Relaxed crystal structures

CaHg(CO3)2 (R-3), relaxed in r2SCAN:
{"group": "R-3", "cell": {"a": 5.037, "c": 16.74}, "sites": [["Ca", "3a", 0, 0, 0], ["Hg", "3b", 0, 0, 0.5], ["C", "6c", 0, 0, 0.2486], ["O", "18f", 0.0121, 0.2612, 0.7507]]}

SrCaCd2O4 (Cmmm), relaxed in r2SCAN:
{"group": "Cmmm", "cell": {"a": 6.86, "b": 9.639, "c": 3.422}, "sites": [["Sr", "2a", 0, 0, 0], ["Ca", "2b", 0.5, 0, 0], ["Cd", "4f", 0.25, 0.25, 0.5], ["O", "4h", 0.2618, 0, 0.5], ["O", "4i", 0, 0.256, 0]]}

SrCaCd2O4 (R-3m), relaxed in r2SCAN:
{"group": "R-3m", "cell": {"a": 3.449, "c": 32.773}, "sites": [["Sr", "3a", 0, 0, 0], ["Ca", "3b", 0, 0, 0.5], ["Cd", "6c", 0, 0, 0.2474], ["O", "6c", 0, 0, 0.1266], ["O", "6c", 0, 0, 0.3788]]}
